Relaxed structures: Pm-3m CuAu3(111) on C2/m TaSb2(10-1)

5 cells of CuAu3(111) on 4 of TaSb2(10-1), with [1-21] along [111]; the film is strained by +3.0% and −3.5% in the plane and +0.5% along its normal. The learned potential PET-MAD placed the film on the substrate, for up to three pairs of terminations. DFT then relaxed up to 6 Å on each side of the interface, with the rest of the substrate held and the rest of the film rigid, and the same atoms of each slab alone.

The interface (75 Au, 25 Cu, 48 Sb and 24 Ta atoms), relaxed in r2SCAN+rVV10:
172
Lattice="3.6719 9.3698 0 -11.0156 9.3698 0 0 0 35.84" pbc="T T F"
Sb -1.836 2.496 6.793
Sb -9.179 11.866 6.793
Sb -5.508 11.866 6.793
Sb -1.836 11.866 6.793
Sb -5.506 6.29 7.29
Sb -1.834 6.29 7.29
Sb 1.838 6.29 7.29
Sb -5.506 15.659 7.29
Ta -3.674 4.343 8.221
Ta -0.002 4.343 8.221
Ta -7.346 13.713 8.221
Ta -3.674 13.713 8.221
Ta 0 1.392 8.773
Ta -7.344 10.762 8.773
Ta -3.672 10.762 8.773
Ta 0 10.762 8.773
Sb -9.175 8.525 9.071
Sb -5.503 8.525 9.071
Sb -1.832 8.525 9.071
Sb 1.84 8.525 9.071
Sb -1.837 3.135 10.092
Sb -9.18 12.505 10.092
Sb -5.509 12.505 10.092
Sb -1.837 12.505 10.092
Sb -3.673 5.812 10.66
Sb -0.001 5.812 10.66
Sb -7.345 15.182 10.66
Sb -3.673 15.182 10.66
Sb 0.001 0.313 11.391
Sb -7.343 9.683 11.391
Sb -3.671 9.683 11.391
Sb 0.001 9.683 11.391
Ta -5.508 7.598 11.98
Ta -1.836 7.598 11.98
Ta 1.836 7.598 11.98
Ta -5.508 16.968 11.98
Ta -1.829 4.602 12.641
Ta -9.173 13.964 12.646
Ta -5.512 13.96 12.652
Ta -1.844 13.965 12.651
Sb -0.002 11.877 13.139
Sb 0 2.501 13.15
Sb -7.344 11.855 13.173
Sb -3.68 11.856 13.171
Sb -7.354 6.413 13.94
Sb -3.663 6.413 13.944
Sb 0.006 6.427 13.937
Sb -7.341 15.796 13.939
Sb -9.181 9.028 14.53
Sb -5.517 9.001 14.545
Sb -1.823 9.048 14.519
Sb 1.844 9.04 14.525
Sb -1.82 3.672 15.448
Sb -9.175 13.021 15.438
Sb -5.51 12.999 15.452
Sb -1.863 13.024 15.457
Ta 0.011 10.898 15.75
Ta 0.012 1.498 15.771
Ta -7.342 10.84 15.811
Ta -3.709 10.826 15.799
Ta -7.43 7.838 16.513
Ta -3.575 7.879 16.508
Ta -0.005 7.935 16.5
Ta -7.344 17.276 16.519
Sb -5.503 5.891 17.245
Sb 1.804 5.886 17.225
Sb -1.764 5.856 17.348
Sb -5.632 15.171 17.361
Sb -5.516 9.636 17.642
Sb -1.768 9.919 17.636
Sb 1.839 9.875 17.617
Sb -9.198 9.824 17.665
Au -3.818 15.618 19.424
Au -3.154 7.109 19.469
Au -8.304 11.809 19.526
Au 0.136 3.247 19.6
Au -2.361 4.347 19.592
Cu -0.184 5.965 19.602
Au 1.944 7.936 19.577
Au -5.042 4.958 19.723
Au -0.694 8.539 19.729
Au -3.576 12.737 19.684
Cu -6.064 13.737 19.702
Au -8.647 14.517 19.72
Au -6.508 16.533 19.679
Cu -1.052 11.649 19.817
Cu -5.469 8.088 19.884
Au -7.881 9.018 19.895
Cu -10.625 9.888 19.917
Au -3.192 9.87 19.923
Au -5.759 11.032 19.86
Au 1.547 11.027 19.984
Au -3.919 3.805 21.988
Au 0.747 4.742 22.036
Au -1.805 5.762 21.988
Au -4.364 6.637 22.013
Au 0.428 7.518 22.024
Au -9.87 11.342 22.032
Au -7.678 13.219 21.997
Cu -2.87 14.169 22.047
Au -5.458 15.114 21.972
Cu -8.032 16.002 22.02
Cu -1.378 2.969 22.131
Au -6.964 7.512 22.052
Au -9.542 8.511 22.092
Cu -2.209 8.47 22.085
Au 2.541 9.416 22.075
Au -4.782 9.496 22.123
Au -0.065 10.288 22.063
Cu -7.327 10.444 22.123
Au -2.555 11.411 22.107
Au -5.091 12.357 22.102
Au -0.454 1.595 24.36
Au -0.821 4.407 24.36
Cu -3.391 5.343 24.36
Au -5.962 6.28 24.36
Au 1.382 6.28 24.36
Au -1.188 7.217 24.36
Au -3.758 8.154 24.36
Au -6.329 9.091 24.36
Cu 1.015 9.091 24.36
Au -8.899 10.028 24.36
Au -1.555 10.028 24.36
Cu -4.126 10.965 24.36
Au -6.696 11.902 24.36
Au 0.648 11.902 24.36
Cu -9.266 12.839 24.36
Au -1.923 12.839 24.36
Au -4.493 13.776 24.36
Au -7.063 14.713 24.36
Cu -4.86 16.587 24.36
Au -7.43 17.524 24.36
Au 0.163 3.123 26.669
Au -2.418 4.058 26.669
Au -4.978 4.997 26.669
Cu -0.205 5.924 26.697
Au -2.783 6.85 26.667
Cu -5.346 7.798 26.697
Au 1.988 7.806 26.669
Au -7.924 8.724 26.667
Au -0.571 8.745 26.669
Cu -10.486 9.672 26.697
Au -3.153 9.68 26.669
Au -5.712 10.619 26.669
Au 1.623 10.598 26.667
Cu -0.939 11.546 26.697
Au -8.293 11.554 26.669
Au -3.518 12.472 26.667
Cu -6.08 13.419 26.697
Au -8.658 14.346 26.667
Au -3.887 15.302 26.669
Au -6.446 16.241 26.669
Cu -1.44 2.751 28.86
Cu -2.174 8.373 28.86
Cu -7.315 10.247 28.86
Cu -2.909 13.995 28.86
Cu -8.049 15.869 28.86
Au -4.021 3.666 29.047
Au 0.385 7.414 29.047
Au -4.755 9.288 29.047
Au -9.896 11.162 29.047
Au -5.49 14.91 29.047
Au 0.766 4.641 29.068
Au -1.786 5.571 29.059
Au -4.374 6.515 29.068
Au -6.927 7.444 29.059
Au -9.515 8.389 29.068
Au 2.62 9.318 29.059
Au 0.032 10.262 29.068
Au -2.52 11.192 29.059
Au -5.109 12.136 29.068
Au -7.661 13.066 29.059

The strained slab of Pm-3m CuAu3(111) alone (75 Au and 25 Cu atoms), relaxed in r2SCAN+rVV10:
100
Lattice="3.6719 9.3698 0 -11.0156 9.3698 0 0 0 23.04" pbc="T T F"
Au 0.085 3.27 6.882
Au -2.457 4.213 6.87
Au -5.055 5.144 6.882
Au -2.812 7.068 6.888
Au 1.95 7.962 6.87
Au -7.952 8.943 6.889
Au -0.649 8.891 6.882
Au -3.191 9.835 6.87
Au -5.789 10.766 6.882
Au 1.595 10.816 6.888
Au -8.332 11.71 6.87
Au -3.545 12.691 6.889
Au -8.687 14.564 6.888
Au -3.925 15.459 6.87
Au -6.524 16.386 6.882
Cu -0.255 6.101 7.05
Cu -5.397 7.975 7.05
Cu -10.537 9.85 7.05
Cu -0.988 11.726 7.051
Cu -6.131 13.597 7.05
Cu -1.476 2.909 9.209
Au -4.038 3.861 9.235
Au 0.73 4.781 9.224
Au -1.847 5.716 9.226
Au -4.41 6.656 9.223
Au -6.989 7.589 9.226
Au 0.368 7.608 9.234
Au -9.551 8.529 9.223
Cu -2.21 8.532 9.208
Au -4.774 9.482 9.234
Au 2.558 9.464 9.226
Cu -7.351 10.405 9.209
Au -0.004 10.403 9.223
Au -2.582 11.338 9.226
Au -9.914 11.356 9.234
Au -5.145 12.277 9.224
Au -7.723 13.211 9.226
Cu -2.944 14.153 9.209
Au -5.508 15.104 9.234
Cu -8.085 16.027 9.209
Au -0.488 1.585 11.519
Au -0.855 4.396 11.519
Cu -3.426 5.333 11.519
Au -5.996 6.27 11.519
Au 1.348 6.27 11.519
Au -1.222 7.207 11.519
Au -3.793 8.144 11.519
Au -6.363 9.081 11.519
Cu 0.981 9.081 11.519
Au -8.933 10.018 11.519
Au -1.59 10.018 11.519
Cu -4.16 10.955 11.519
Au -6.73 11.892 11.519
Au 0.613 11.892 11.519
Cu -9.3 12.829 11.519
Au -1.957 12.829 11.519
Au -4.527 13.766 11.519
Au -7.097 14.703 11.519
Cu -4.894 16.577 11.519
Au -7.465 17.514 11.519
Au 0.129 3.113 13.829
Au -2.453 4.048 13.829
Au -5.012 4.987 13.829
Au -2.818 6.84 13.826
Au 1.954 7.796 13.829
Au -7.958 8.714 13.826
Au -0.606 8.735 13.829
Au -3.187 9.67 13.829
Au -5.746 10.609 13.829
Au 1.589 10.588 13.826
Au -8.328 11.544 13.829
Au -3.552 12.462 13.826
Au -8.692 14.336 13.826
Au -3.921 15.292 13.829
Au -6.481 16.231 13.829
Cu -0.239 5.913 13.857
Cu -5.38 7.787 13.857
Cu -10.521 9.661 13.857
Cu -0.974 11.535 13.857
Cu -6.114 13.409 13.857
Cu -1.474 2.74 16.02
Cu -2.209 8.362 16.02
Cu -7.349 10.236 16.02
Cu -2.943 13.984 16.02
Cu -8.084 15.858 16.02
Au -4.055 3.655 16.207
Au 0.732 4.63 16.228
Au -1.82 5.56 16.219
Au -4.409 6.504 16.228
Au -6.961 7.434 16.219
Au 0.351 7.403 16.207
Au -9.549 8.378 16.228
Au -4.79 9.277 16.207
Au 2.586 9.308 16.219
Au -0.002 10.252 16.228
Au -9.93 11.151 16.207
Au -2.555 11.182 16.219
Au -5.143 12.126 16.228
Au -7.695 13.056 16.219
Au -5.524 14.899 16.207
